Relaxed structures: P4/mmm TlAlF4(001) on C2/c BiVO4(010)

2 cells of TlAlF4(001) on 1 of BiVO4(010), with [1-10] along [001]; the film is strained by −0.1% and −0.3% in the plane and +0.3% along its normal. The learned potential PET-MAD placed the film on the substrate, for up to three pairs of terminations. DFT then relaxed up to 6 Å on each side of the interface, with the rest of the substrate held and the rest of the film rigid, and the same atoms of each slab alone.

The interface (6 Al, 8 Bi, 24 F, 32 O, 6 Tl and 8 V atoms), relaxed in r2SCAN+rVV10:
84
Lattice="5.1104 0 0 0.0016 5.1177 0 0 0 56" pbc="T T F"
O 2.017 1.145 6.936
O 0.517 3.979 6.941
V 1.276 0.001 7.878
Bi 3.841 2.563 7.912
O 5.075 0.831 8.784
O 2.606 4.291 8.765
O 2.585 1.801 9.724
O 5.09 3.321 9.717
V 1.279 2.558 10.619
Bi 3.837 5.117 10.621
O 0.594 1.327 11.565
O 1.96 3.794 11.559
O 3.12 1.288 12.667
O 4.547 3.829 12.667
Bi 1.278 0 13.584
V 3.834 2.559 13.589
O 0 1.835 14.505
O 2.557 3.282 14.505
O 2.556 0.724 15.544
O 0.001 4.394 15.544
V 3.833 0 16.46
Bi 1.278 2.559 16.465
O 4.546 1.271 17.381
O 3.121 3.847 17.381
O 1.991 1.271 18.449
O 0.566 3.847 18.449
V 1.278 0 19.371
Bi 3.834 2.559 19.366
O 0.001 0.724 20.287
O 2.556 4.394 20.287
O 2.555 1.835 21.326
O 0.001 3.282 21.326
Bi 3.833 0 22.247
V 1.278 2.559 22.242
O 0.565 1.288 23.164
O 1.992 3.83 23.164
O 3.152 1.323 24.281
O 4.514 3.79 24.288
Bi 1.286 0.003 25.214
V 3.839 2.553 25.229
O 0.038 1.799 26.12
O 2.542 3.328 26.133
O 2.527 0.841 27.039
O 0.075 4.295 27.086
V 3.836 0 27.941
Bi 1.308 2.569 27.94
O 4.543 1.149 28.895
O 3.051 3.981 28.88
Tl 2.139 0.725 31.186
F 1.974 3.444 32.045
F 4.596 0.527 32.054
F 0.987 1.767 33.69
F 3.513 2.188 33.653
Al 4.598 0.708 33.801
Al 2.038 3.273 33.799
F 3.092 4.776 33.914
F 0.556 4.34 33.986
F 4.597 0.876 35.559
F 2.099 3.12 35.558
Tl 2.07 0.715 36.952
Tl 4.626 3.274 36.952
F 4.623 0.716 38.319
F 2.068 3.275 38.319
Al 4.622 0.716 40.094
F 0.789 1.996 40.094
F 3.345 1.996 40.093
Al 2.068 3.275 40.094
F 0.791 4.555 40.093
F 3.345 4.555 40.094
F 4.623 0.716 41.868
F 2.069 3.275 41.868
Tl 2.07 0.715 43.234
Tl 4.626 3.274 43.234
F 4.639 0.739 44.603
F 2.057 3.258 44.603
F 3.131 4.774 46.324
Al 4.622 0.72 46.37
F 1.002 1.788 46.385
F 3.576 2.231 46.376
Al 2.067 3.28 46.37
F 0.559 4.327 46.361
F 4.604 0.697 48.135
F 2.079 3.306 48.134
Tl 4.617 3.271 49.033

The strained slab of P4/mmm TlAlF4(001) alone (6 Al, 24 F and 6 Tl atoms), relaxed in r2SCAN+rVV10:
36
Lattice="5.1104 0 0 0.0016 5.1177 0 0 0 32" pbc="T T F"
Tl 2.062 0.683 7.101
F 4.637 0.813 7.966
F 1.996 3.188 7.967
F 3.539 4.346 9.632
Al 4.609 0.717 9.724
Al 2.054 3.272 9.724
F 1.011 4.788 9.682
F 3.099 1.762 9.764
F 0.563 2.209 9.853
F 4.585 0.62 11.487
F 2.11 3.353 11.487
Tl 2.07 0.708 12.858
Tl 4.626 3.267 12.858
F 4.623 0.708 14.225
F 2.068 3.267 14.225
Al 4.622 0.709 15.999
F 0.789 1.989 15.999
F 3.345 1.988 15.999
Al 2.068 3.267 15.999
F 0.791 4.547 15.999
F 3.345 4.548 15.999
F 4.623 0.708 17.774
F 2.068 3.267 17.774
Tl 2.07 0.708 19.14
Tl 4.626 3.267 19.14
F 4.639 0.732 20.509
F 2.057 3.251 20.508
F 3.131 4.766 22.229
Al 4.622 0.712 22.276
F 1.002 1.78 22.291
F 3.576 2.224 22.281
Al 2.067 3.273 22.275
F 0.558 4.32 22.266
F 4.604 0.689 24.04
F 2.078 3.298 24.04
Tl 4.617 3.263 24.939

The interface (6 Al, 8 Bi, 24 F, 32 O, 6 Tl and 8 V atoms), relaxed in r2SCAN+rVV10:
84
Lattice="5.1104 0 0 0.0016 5.1177 0 0 0 56" pbc="T T F"
O 2.406 1.825 6.916
O 0.123 3.327 6.946
V 1.275 2.559 7.872
Bi 3.843 5.098 7.903
O 0.452 1.229 8.758
O 2.111 3.873 8.769
O 3.075 1.259 9.714
O 4.592 3.86 9.715
Bi 1.28 0.001 10.618
V 3.83 2.558 10.614
O 5.068 1.871 11.554
O 2.597 3.245 11.559
O 2.556 0.724 12.646
O 0.001 4.394 12.646
V 3.833 0 13.562
Bi 1.278 2.559 13.567
O 4.546 1.271 14.484
O 3.121 3.847 14.484
O 1.991 1.271 15.552
O 0.566 3.847 15.552
V 1.278 0 16.474
Bi 3.834 2.559 16.468
O 0.001 0.724 17.389
O 2.556 4.394 17.389
O 2.555 1.835 18.428
O 0.001 3.282 18.428
Bi 3.833 0 19.349
V 1.278 2.559 19.344
O 0.565 1.288 20.266
O 1.992 3.83 20.266
O 3.12 1.288 21.334
O 4.547 3.829 21.334
Bi 1.278 0 22.251
V 3.834 2.559 22.256
O 0 1.835 23.172
O 2.557 3.282 23.172
O 2.597 0.689 24.258
O 5.069 4.431 24.283
Bi 1.29 2.538 25.204
V 3.82 5.103 25.214
O 4.609 1.272 26.132
O 3.092 3.791 26.096
O 2.132 1.25 26.998
O 0.484 3.712 27.132
Bi 3.88 2.452 27.94
V 1.285 5.104 27.941
O 0.134 0.827 28.854
O 2.423 4.471 28.931
Tl 2.017 1.652 31.204
F 4.729 1.792 32.067
F 1.82 4.325 32.074
F 3.474 0.273 33.689
F 3.05 2.802 33.696
Al 4.556 1.75 33.822
Al 1.995 4.304 33.822
F 0.944 0.694 33.951
F 0.512 3.235 33.99
F 4.397 1.708 35.58
F 2.16 4.287 35.58
Tl 2.001 1.715 36.975
Tl 4.557 4.274 36.975
F 4.553 1.715 38.342
F 1.999 4.274 38.342
F 0.72 0.436 40.116
F 3.274 0.437 40.116
Al 4.553 1.716 40.116
F 0.719 2.996 40.116
F 3.276 2.995 40.116
Al 1.998 4.275 40.116
F 4.553 1.716 41.891
F 1.999 4.275 41.891
Tl 2.001 1.715 43.257
Tl 4.557 4.274 43.257
F 4.569 1.739 44.626
F 1.988 4.258 44.625
F 3.06 0.656 46.346
F 0.487 0.209 46.383
Al 4.553 1.719 46.393
F 0.932 2.787 46.408
F 3.507 3.231 46.398
Al 1.998 4.28 46.392
F 4.534 1.696 48.157
F 2.009 4.306 48.157
Tl 4.548 4.27 49.056
